Relaxed structures from a DFT study of these cases:
- Nb on Cu's site in CuAl2 (I4/mcm)
- Nb on Al's site in CuAl2 (I4/mcm)

They can include metastable forms and reference structures, such as a clean host or a free molecule. Learned potentials proposed many of the starting structures, and made any amorphous part.

A periodic cell (Al128Cu63Nb), relaxed in r2SCAN:
192
Lattice="-12.0028 0 -9.6007 0 12.0028 -9.6007 12.0028 0 -9.6007" pbc="T T T"
Al 0.966 9.947 -26.36
Al -2.056 11.036 -26.36
Al 0.959 8.056 -24.006
Al -0.959 9.954 -23.97
Al -3.947 11.044 -24.006
Al 2.049 11.043 -23.97
Cu 0 6.028 -22.81
Cu -3.004 8.998 -22.794
Cu 3.005 8.999 -22.794
Al 2.046 6.96 -21.606
Al -0.957 8.06 -21.607
Al -5.042 9.956 -21.606
Al 0.962 9.963 -21.592
Al -2.039 11.041 -21.592
Al 3.943 11.046 -21.607
Cu 0 6.023 -20.402
Cu -3.006 8.997 -20.402
Cu 3.006 8.997 -20.402
Al 0.999 2.144 -19.159
Al -0.991 4.004 -19.177
Al 2.031 5.04 -19.193
Al -3.969 5.065 -19.192
Al -2.046 6.96 -19.198
Al 3.958 6.953 -19.202
Al -5.049 8.045 -19.202
Al 6.938 8.033 -19.192
Al 0.957 8.06 -19.196
Al -6.963 9.972 -19.193
Al -0.962 9.963 -19.212
Al 5.042 9.956 -19.198
Al -9.858 11.004 -19.159
Al -3.943 11.046 -19.196
Al 2.039 11.041 -19.212
Al 7.999 11.012 -19.177
Cu -3.008 3.029 -17.988
Cu 3.029 3.008 -17.988
Cu -6.001 6.001 -17.998
Cu 0 6.028 -17.994
Cu 6.001 6.001 -17.998
Cu -8.994 8.974 -17.988
Cu -3.005 8.999 -18.009
Cu 3.004 8.998 -18.009
Cu 8.974 8.994 -17.988
Cu 0 0 -17.916
Al 2.056 0.966 -16.759
Al -0.966 2.056 -16.759
Al 5.066 2.056 -16.784
Al 0.953 3.946 -16.811
Al -5.046 3.961 -16.795
Al 3.961 5.046 -16.795
Al -2.056 5.066 -16.784
Al -9.947 6.937 -16.784
Al -3.963 6.963 -16.804
Al 2.049 6.957 -16.799
Al 8.042 6.956 -16.795
Al -6.956 8.042 -16.795
Al 5.04 8.039 -16.804
Al -0.959 8.056 -16.797
Al 6.937 9.947 -16.784
Al -5.045 9.954 -16.799
Al 0.959 9.954 -16.833
Al -8.056 11.05 -16.811
Al -2.049 11.043 -16.833
Al 3.947 11.044 -16.797
Cu 0 0 -15.557
Cu -3.011 3.005 -15.587
Cu 3.005 3.011 -15.587
Cu -6.001 6.001 -15.601
Cu 0.005 6.001 -15.601
Cu 6.001 6.001 -15.601
Cu -8.991 8.998 -15.587
Cu -3.011 8.998 -15.615
Cu 3.005 8.991 -15.615
Cu 8.998 8.991 -15.587
Cu -6.001 11.998 -15.601
Al -2.049 0.959 -14.37
Al 3.947 0.959 -14.405
Al -5.045 2.049 -14.403
Al 0.959 2.049 -14.37
Al 6.937 2.056 -14.418
Al -0.959 3.947 -14.405
Al -6.956 3.961 -14.408
Al 5.04 3.963 -14.398
Al -3.963 5.04 -14.398
Al 2.049 5.045 -14.403
Al 8.042 5.046 -14.408
Al -9.947 5.066 -14.418
Al -2.056 6.937 -14.418
Al -8.039 6.963 -14.398
Al 3.961 6.956 -14.408
Al 9.954 6.957 -14.403
Al -5.046 8.042 -14.408
Al 6.963 8.039 -14.398
Al 0.953 8.056 -14.392
Al -0.966 9.947 -14.443
Al 5.066 9.947 -14.418
Al -6.957 9.954 -14.403
Al -3.946 11.05 -14.392
Al 2.056 11.036 -14.443
Cu -5.975 0 -13.209
Cu 0 0 -13.188
Cu 5.975 0 -13.209
Cu -8.994 3.029 -13.214
Cu -3.005 3.004 -13.193
Cu 3.004 3.005 -13.193
Cu 8.974 3.008 -13.214
Cu -6.001 6.001 -13.205
Cu 0 5.975 -13.209
Cu 6.001 6.001 -13.205
Cu -3.008 8.974 -13.214
Cu 3.029 8.994 -13.214
Al -9.858 0.999 -12.043
Al -3.943 0.957 -12.006
Al 2.039 0.962 -11.991
Al 7.999 0.991 -12.025
Al -6.963 2.031 -12.009
Al -0.962 2.039 -11.991
Al 5.042 2.046 -12.005
Al 11.004 2.144 -12.043
Al 0.957 3.943 -12.006
Al -11.012 4.004 -12.025
Al -5.049 3.958 -12.001
Al 6.938 3.969 -12.01
Al -2.046 5.042 -12.005
Al 3.958 5.049 -12.001
Al 9.972 5.04 -12.009
Al -8.033 5.065 -12.01
Al -3.969 6.938 -12.01
Al 2.031 6.963 -12.009
Al 8.045 6.953 -12.001
Al -6.953 8.045 -12.001
Al -0.991 7.999 -12.025
Al 5.065 8.033 -12.01
Al 0.999 9.858 -12.043
Al -5.04 9.972 -12.009
Al -2.144 11.004 -12.043
Al 4.004 11.012 -12.025
Cu -5.98 0 -10.801
Cu 0 0 -10.801
Cu 5.98 0 -10.801
Cu -8.954 3.049 -10.801
Cu -3.006 3.006 -10.801
Cu 3.006 3.006 -10.801
Cu 8.954 3.049 -10.801
Cu -6.001 6.001 -10.801
Cu 0 5.98 -10.801
Cu 6.001 6.001 -10.801
Cu -3.049 8.954 -10.801
Cu 3.049 8.954 -10.801
Al -7.999 0.991 -9.576
Al -2.039 0.962 -9.611
Al 3.943 0.957 -9.596
Al 9.858 0.999 -9.558
Al -5.042 2.046 -9.597
Al 0.962 2.039 -9.611
Al 6.963 2.031 -9.593
Al -0.957 3.943 -9.596
Al -6.938 3.969 -9.592
Al 5.049 3.958 -9.601
Al -3.958 5.049 -9.601
Al 2.046 5.042 -9.597
Al 3.969 6.938 -9.592
Al -2.031 6.963 -9.593
Al 0.991 7.999 -9.576
Al -0.999 9.858 -9.558
Cu -5.975 0 -8.393
Cu 0 0 -8.413
Cu 5.975 0 -8.393
Cu -3.004 3.005 -8.408
Cu 3.005 3.004 -8.408
Cu 0 5.975 -8.393
Al -3.947 0.959 -7.196
Al 2.049 0.959 -7.232
Al 8.056 0.953 -7.21
Al -0.959 2.049 -7.232
Al 5.045 2.049 -7.199
Al 0.959 3.947 -7.196
Al -5.04 3.963 -7.203
Al -2.049 5.045 -7.199
Al 3.963 5.04 -7.203
Al -0.953 8.056 -7.21
Cu 0 0 -6.045
Cu 6.001 0.005 -6
Cu -3.005 3.011 -6.015
Cu 3.011 3.005 -6.015
Cu -0.005 6.001 -6
Al -2.056 0.966 -4.843
Al 3.946 0.953 -4.791
Al 0.966 2.056 -4.843
Al -0.953 3.946 -4.791
Cu 0 0 -3.686
Nb 0 0 -1.2

A periodic cell (Al127Cu64Nb), relaxed in r2SCAN:
192
Lattice="-12.0028 0 -9.6007 0 12.0028 -9.6007 12.0028 0 -9.6007" pbc="T T T"
Al -2.039 11.051 -26.394
Al 0.964 8.054 -24.005
Al -0.948 9.966 -24.005
Al -3.966 11.047 -23.996
Al 2.054 11.056 -24.002
Cu 0.01 6.013 -22.8
Cu -2.989 9.012 -22.8
Cu 3.008 9.008 -22.797
Cu -6.022 11.993 -22.8
Al 0.952 3.957 -21.602
Al -2.034 5.051 -21.602
Al -3.951 6.968 -21.602
Al 2.057 6.958 -21.602
Al -0.944 8.058 -21.602
Al -5.045 9.954 -21.602
Al 0.965 9.967 -21.602
Al 6.961 9.975 -21.602
Al -2.044 11.059 -21.602
Al 3.966 11.055 -21.602
Cu 0.01 6.013 -20.403
Cu -2.989 9.012 -20.403
Cu 3.008 9.008 -20.406
Cu -6.022 11.993 -20.403
Al -10.066 10.939 -19.339
Al 0.943 2.031 -19.208
Al -0.947 3.962 -19.21
Al 2.045 5.036 -19.207
Al -3.95 5.052 -19.201
Al -2.037 6.965 -19.206
Al 3.958 6.961 -19.205
Al 6.941 8.036 -19.172
Al -5.04 8.055 -19.21
Al 0.964 8.054 -19.198
Al -6.971 9.945 -19.208
Al -0.948 9.966 -19.198
Al 5.05 9.967 -19.201
Al -3.966 11.047 -19.207
Al 8.048 11.05 -19.195
Al 2.054 11.056 -19.202
Cu -0.002 0.016 -17.99
Cu -2.999 2.998 -18.007
Cu 2.989 2.985 -18.008
Cu -6.004 6.003 -18.007
Cu 0.002 6.008 -18.007
Cu 5.979 5.988 -17.991
Cu -8.986 9 -17.99
Cu -2.994 9.004 -18.007
Cu 3.007 9.007 -18.011
Cu 9.016 9.002 -17.997
Cu -6.017 11.991 -18.008
Al 2.042 0.949 -16.806
Al -0.952 2.053 -16.789
Al -5.049 3.953 -16.811
Al 0.957 3.967 -16.802
Al 6.954 3.953 -16.792
Al -2.043 5.033 -16.817
Al 3.943 5.045 -16.802
Al -9.953 6.963 -16.793
Al -3.969 6.959 -16.817
Al 2.049 6.963 -16.81
Al 8.034 6.959 -16.786
Al -6.949 8.05 -16.789
Al 5.054 8.05 -16.814
Al -0.935 8.067 -16.811
Al 11.067 8.067 -16.792
Al -11.016 9.988 -16.8
Al -5.035 9.959 -16.802
Al 0.986 9.988 -16.803
Al 6.968 9.959 -16.801
Al -8.053 11.044 -16.806
Al 3.95 11.044 -16.796
Al -2.039 11.051 -16.81
Cu 0.005 0.006 -15.591
Cu -3.014 2.978 -15.612
Cu 3.004 2.999 -15.608
Cu -6.024 5.988 -15.612
Cu 0 6.015 -15.606
Cu 5.999 6.003 -15.595
Cu -8.996 9.007 -15.591
Cu -2.987 9.002 -15.606
Cu 3.017 9 -15.613
Cu 9.009 9.004 -15.596
Cu 5.986 11.991 -15.595
Al -2.124 6.878 -14.516
Al -2.042 0.957 -14.397
Al 3.962 0.962 -14.402
Al -5.057 2.035 -14.402
Al 0.965 2.049 -14.402
Al 6.959 2.044 -14.404
Al -6.967 3.945 -14.402
Al -0.966 3.94 -14.43
Al 5.045 3.959 -14.404
Al -9.957 5.036 -14.396
Al -4 5.002 -14.424
Al 2.048 5.047 -14.408
Al 8.053 5.052 -14.402
Al -8.045 6.961 -14.397
Al 3.973 6.96 -14.405
Al 9.965 6.965 -14.396
Al -5.062 8.036 -14.43
Al 0.969 8.055 -14.437
Al 6.962 8.055 -14.393
Al 5.031 9.945 -14.395
Al -6.953 9.967 -14.402
Al -0.947 9.971 -14.437
Al -3.955 11.05 -14.408
Al 1.937 10.939 -14.264
Cu 0.006 0.008 -13.197
Cu 6.009 0.005 -13.204
Cu -9.012 2.98 -13.199
Cu -3.006 2.995 -13.204
Cu 3.005 3.008 -13.204
Cu 8.996 3.017 -13.202
Cu -6.007 5.996 -13.204
Cu -0.002 5.98 -13.218
Cu 6.017 5.995 -13.202
Cu -3.022 9 -13.218
Cu 3.01 8.96 -13.197
Al -3.974 0.953 -12.001
Al 2.053 0.966 -12.001
Al 8.041 0.975 -12.001
Al -6.979 2.023 -12.001
Al 5.045 2.045 -12.001
Al -0.95 2.055 -12.001
Al 11.033 2.056 -12.001
Al -5.064 3.938 -12.001
Al 0.973 3.96 -12.001
Al 6.956 3.955 -12.001
Al -8.049 5.028 -12.001
Al -2.057 4.99 -12.001
Al 3.976 5.04 -12.001
Al -4.012 6.945 -12.001
Al 2.064 6.933 -12.001
Al -1.365 7.637 -12.001
Al 5.057 8.032 -12.001
Al -6.947 8.052 -12.001
Nb 0.502 9.504 -12.001
Al 3.915 11.007 -12.001
Al -2.069 11.066 -12.001
Cu 0.006 0.008 -10.805
Cu 6.009 0.005 -10.798
Cu -9.012 2.98 -10.803
Cu -3.006 2.995 -10.798
Cu 3.005 3.008 -10.798
Cu 8.996 3.017 -10.8
Cu -6.007 5.996 -10.798
Cu -0.002 5.98 -10.784
Cu 6.017 5.995 -10.8
Cu -3.022 9 -10.784
Cu 3.01 8.96 -10.805
Al -8.116 0.886 -9.611
Al -2.042 0.957 -9.604
Al 3.962 0.962 -9.6
Al 9.96 0.972 -9.597
Al -5.057 2.035 -9.6
Al 0.965 2.049 -9.6
Al 6.959 2.044 -9.598
Al -6.967 3.945 -9.6
Al -0.966 3.94 -9.571
Al 5.045 3.959 -9.598
Al -4 5.002 -9.577
Al 2.048 5.047 -9.594
Al 3.973 6.96 -9.597
Al 0.969 8.055 -9.565
Al -0.947 9.971 -9.565
Al -2.124 6.878 -9.486
Cu 0.005 0.006 -8.411
Cu 6 0.003 -8.394
Cu -3.014 2.978 -8.39
Cu 3.004 2.999 -8.394
Cu 0 6.015 -8.396
Al -3.957 0.942 -7.202
Al 2.042 0.949 -7.196
Al 8.045 0.942 -7.2
Al -6.963 2.039 -7.219
Al 5.04 2.039 -7.182
Al -0.952 2.053 -7.213
Al 0.957 3.967 -7.2
Al -2.043 5.033 -7.185
Al 3.943 5.045 -7.2
Cu -6.003 0.003 -6.007
Cu -0.002 0.016 -6.012
Cu -2.999 2.998 -5.994
Cu 2.989 2.985 -5.994
Cu 0.002 6.008 -5.995
Al 3.887 0.886 -4.79
Al -2.042 0.972 -4.804
Al 0.943 2.031 -4.794
Al -0.947 3.962 -4.792
Cu -0.042 0.009 -3.596
Al 2.005 0.914 -2.4
Cu -0.042 0.009 -1.204
